Relaxed structures: R-3m Bi4Te3(10-11) on R-3m NaYS2(10-14)

2 cells of Bi4Te3(10-11) on 4 of NaYS2(10-14), with [1-210] along [3-2-1-1]; the film is strained by +1.0% and −1.5% in the plane and +0.3% along its normal. The learned potential PET-MAD placed the film on the substrate, for up to three pairs of terminations. DFT then relaxed up to 6 Å on each side of the interface, with the rest of the substrate held and the rest of the film rigid, and the same atoms of each slab alone.

The interface (48 Bi, 28 Na, 56 S, 36 Te and 28 Y atoms), relaxed in r2SCAN+rVV10:
196
Lattice="3.9587 7.9919 0 -11.8761 7.9919 0 0 0 56" pbc="T T F"
S -5.935 6.346 6.763
S -1.977 6.346 6.763
S 1.982 6.346 6.763
S -5.935 14.338 6.763
Na -3.955 4.247 6.884
Na 0.003 4.247 6.884
Na -7.914 12.239 6.884
Na -3.955 12.239 6.884
Y 0.002 0.126 7.047
S -1.979 2.053 6.961
Y -7.916 8.118 7.047
Y -3.957 8.118 7.047
Y 0.002 8.118 7.047
S -9.897 10.045 6.961
S -5.938 10.045 6.961
S -1.979 10.045 6.961
S 0 0.292 9.687
Y -1.979 2.21 9.692
Na -5.94 6.169 9.681
Na -1.981 6.169 9.681
Na 1.978 6.169 9.681
S -7.917 8.284 9.687
S -3.959 8.284 9.687
S 0 8.284 9.687
Y -9.897 10.202 9.692
Y -5.938 10.202 9.692
Y -1.979 10.202 9.692
Na -5.94 14.161 9.681
S -3.96 4.085 9.782
S -0.001 4.085 9.782
S -7.919 12.077 9.782
S -3.96 12.077 9.782
Na 0 0.148 12.524
S -1.979 2.248 12.453
Y -3.959 4.144 12.524
Y 0 4.144 12.524
Na -7.917 8.14 12.524
Na -3.959 8.14 12.524
Na 0 8.14 12.524
S -9.897 10.239 12.453
S -5.938 10.239 12.453
S -1.979 10.239 12.453
Y -7.917 12.136 12.524
Y -3.959 12.136 12.524
S -5.938 6.041 12.595
S -1.979 6.041 12.595
S 1.979 6.041 12.595
S -5.938 14.033 12.595
Na -1.979 2.109 15.336
S -3.959 4.208 15.265
S 0 4.208 15.265
Y -5.938 6.105 15.336
Y -1.979 6.105 15.336
Y 1.979 6.105 15.336
Na -9.897 10.101 15.336
Na -5.938 10.101 15.336
Na -1.979 10.101 15.336
S -7.917 12.2 15.265
S -3.959 12.2 15.265
Y -5.938 14.097 15.336
S 0 0.01 15.407
S -7.917 8.002 15.407
S -3.959 8.002 15.407
S 0 8.002 15.407
Y 0 0.074 18.148
Na -3.959 4.07 18.148
Na 0 4.07 18.148
S -5.938 6.169 18.077
S -1.979 6.169 18.077
S 1.979 6.169 18.077
Y -7.917 8.066 18.148
Y -3.959 8.066 18.148
Y 0 8.066 18.148
Na -7.917 12.062 18.148
Na -3.959 12.062 18.148
S -5.938 14.161 18.077
S -1.979 1.971 18.219
S -9.897 9.963 18.219
S -5.938 9.963 18.219
S -1.979 9.963 18.219
S -0.011 0.122 20.895
S -7.91 8.123 20.893
S -3.961 8.131 20.864
S 0.001 8.12 20.893
Y -1.992 2.021 20.965
S -3.958 3.926 20.986
S 0.029 3.91 21.044
Na -5.925 6.037 20.959
Na -1.967 6.013 20.976
Na 1.963 6.035 20.987
Y -9.898 9.987 20.999
Y -5.938 10.005 20.97
Y -1.968 10.03 20.959
S -3.975 11.934 20.982
Na -5.951 14.031 20.996
S -7.936 11.918 21.059
S -2.022 10.165 23.63
Y -3.979 12.077 23.631
S -2.007 2.089 23.678
Y -3.945 4.045 23.713
Y -0.035 3.975 23.726
Na -3.898 7.949 23.653
S -9.877 10.1 23.743
S -5.91 10.123 23.714
Y -7.879 12.002 23.718
S -1.936 5.785 23.789
Na -7.889 15.929 23.818
S -5.955 5.908 23.862
Na -7.959 7.965 23.856
Na -0.099 7.96 23.866
S -5.971 13.839 23.868
S 1.977 5.827 24.125
Te -3.019 7.771 26.593
Te -4.507 3.59 26.795
Bi 1.453 4.931 26.842
Bi -1.172 1.123 26.949
Bi -5.585 6.364 26.865
Bi -4.124 10.483 26.991
Te -6.905 9.731 27.667
Te -4.999 13.751 27.722
Bi 0.247 7.525 27.903
Bi -1.914 3.76 28.259
Bi -10.391 8.701 28.612
Bi -7.767 12.633 28.671
Te -2.873 10.309 29.645
Te -4.838 6.279 29.738
Te 1.324 3.504 29.808
Te 3.271 7.408 30.114
Bi -7.558 5.188 30.489
Bi -5.542 9.119 30.586
Bi 0.028 6.676 31.091
Bi -2.001 2.671 31.192
Te -8.319 8.066 31.643
Te -6.34 12.062 31.643
Bi -2.672 5.449 32.212
Bi -0.692 9.445 32.212
Bi -9.23 10.921 32.743
Bi -7.251 14.917 32.743
Te -6.106 4.536 33.258
Te -4.127 8.532 33.258
Te 0.039 1.744 33.881
Te 2.019 5.74 33.881
Bi -6.737 7.335 34.393
Bi -4.757 11.331 34.393
Bi -1.421 4.83 34.926
Bi 0.558 8.826 34.926
Te -7.642 10.21 35.497
Te -5.663 14.206 35.497
Bi -3.974 3.597 36.066
Bi -1.995 7.593 36.066
Bi -10.533 9.069 36.596
Bi -8.554 13.065 36.596
Te -5.429 6.68 37.112
Te -3.45 10.676 37.112
Te 0.716 3.888 37.735
Te 2.696 7.883 37.735
Bi -8.039 5.483 38.247
Bi -6.06 9.479 38.247
Bi -2.724 2.977 38.78
Bi -0.744 6.973 38.78
Te -8.945 8.357 39.351
Te -6.965 12.353 39.351
Bi -3.297 5.74 39.92
Bi -1.318 9.736 39.92
Bi -9.856 11.213 40.45
Bi -7.877 15.209 40.45
Te -6.732 4.827 40.966
Te -4.753 8.823 40.966
Te -0.586 2.035 41.589
Te 1.393 6.031 41.589
Bi -7.362 7.627 42.101
Bi -5.383 11.623 42.101
Bi -2.047 5.121 42.634
Bi -0.067 9.117 42.634
Te -8.268 10.501 43.205
Te -6.289 14.497 43.205
Bi -4.668 3.933 43.629
Bi -2.689 7.929 43.629
Bi -11.102 9.416 44.408
Bi -9.122 13.412 44.408
Te -6.061 7.019 44.865
Te -4.081 11.015 44.865
Te 0.063 4.268 45.414
Te 2.042 8.264 45.414
Bi -6.858 9.865 45.982
Bi -4.879 13.861 45.982
Bi -3.69 3.486 46.49
Bi -1.711 7.482 46.49
Te -9.549 8.723 47.017
Te -7.569 12.719 47.017
Bi -4.41 6.334 47.317
Bi -2.431 10.33 47.317
Bi 1.098 3.789 48.18
Bi 3.077 7.785 48.18
Te -1.323 2.51 49.258
Te 0.656 6.506 49.258

The strained slab of R-3m Bi4Te3(10-11) alone (48 Bi and 36 Te atoms), relaxed in r2SCAN+rVV10:
84
Lattice="3.9587 7.9919 0 -11.8761 7.9919 0 0 0 38.4" pbc="T T F"
Te -5.373 4.045 7.387
Te -3.394 8.041 7.387
Bi -5.826 6.768 8.457
Bi -3.847 10.764 8.457
Bi -0.291 4.213 9.232
Bi 1.689 8.208 9.232
Te -6.989 9.8 9.572
Te -5.009 13.796 9.572
Bi -2.949 3.045 10.116
Bi -0.97 7.041 10.116
Bi -9.684 8.665 10.715
Bi -7.706 12.661 10.714
Te -4.746 6.258 11.196
Te -2.767 10.254 11.196
Te 1.376 3.522 11.711
Te 3.355 7.518 11.711
Bi -7.423 5.098 12.192
Bi -5.444 9.094 12.192
Bi -2.006 2.606 13
Bi -0.026 6.602 13
Te -8.316 8.039 13.417
Te -6.337 12.035 13.417
Bi -2.669 5.422 13.986
Bi -0.69 9.418 13.986
Bi -9.228 10.894 14.516
Bi -7.248 14.89 14.516
Te -6.104 4.509 15.032
Te -4.124 8.505 15.032
Te 0.042 1.717 15.655
Te 2.021 5.713 15.655
Bi -6.734 7.309 16.166
Bi -4.754 11.305 16.166
Bi -1.419 4.803 16.7
Bi 0.561 8.799 16.7
Te -7.639 10.183 17.271
Te -5.66 14.179 17.271
Bi -3.972 3.57 17.84
Bi -1.992 7.566 17.84
Bi -10.53 9.042 18.37
Bi -8.551 13.038 18.37
Te -5.427 6.653 18.886
Te -3.447 10.649 18.886
Te 0.719 3.861 19.509
Te 2.698 7.857 19.509
Bi -8.036 5.456 20.02
Bi -6.057 9.452 20.02
Bi -2.721 2.951 20.554
Bi -0.742 6.947 20.554
Te -8.942 8.331 21.125
Te -6.963 12.327 21.125
Bi -3.295 5.714 21.694
Bi -1.315 9.71 21.694
Bi -9.853 11.186 22.224
Bi -7.874 15.182 22.224
Te -6.729 4.801 22.74
Te -4.75 8.797 22.74
Te -0.584 2.009 23.363
Te 1.396 6.004 23.363
Bi -7.359 7.6 23.874
Bi -5.38 11.596 23.874
Bi -2.044 5.094 24.407
Bi -0.065 9.09 24.407
Te -8.265 10.475 24.979
Te -6.286 14.47 24.979
Bi -4.665 3.907 25.402
Bi -2.686 7.903 25.402
Bi -11.099 9.389 26.182
Bi -9.12 13.385 26.182
Te -6.058 6.993 26.639
Te -4.079 10.989 26.639
Te 0.066 4.241 27.188
Te 2.045 8.237 27.188
Bi -6.856 9.838 27.756
Bi -4.876 13.834 27.756
Bi -3.687 3.459 28.264
Bi -1.708 7.455 28.264
Te -9.546 8.697 28.79
Te -7.567 12.693 28.79
Bi -4.407 6.307 29.091
Bi -2.428 10.303 29.091
Bi 1.1 3.762 29.954
Bi 3.08 7.758 29.954
Te -1.32 2.484 31.031
Te 0.659 6.48 31.031
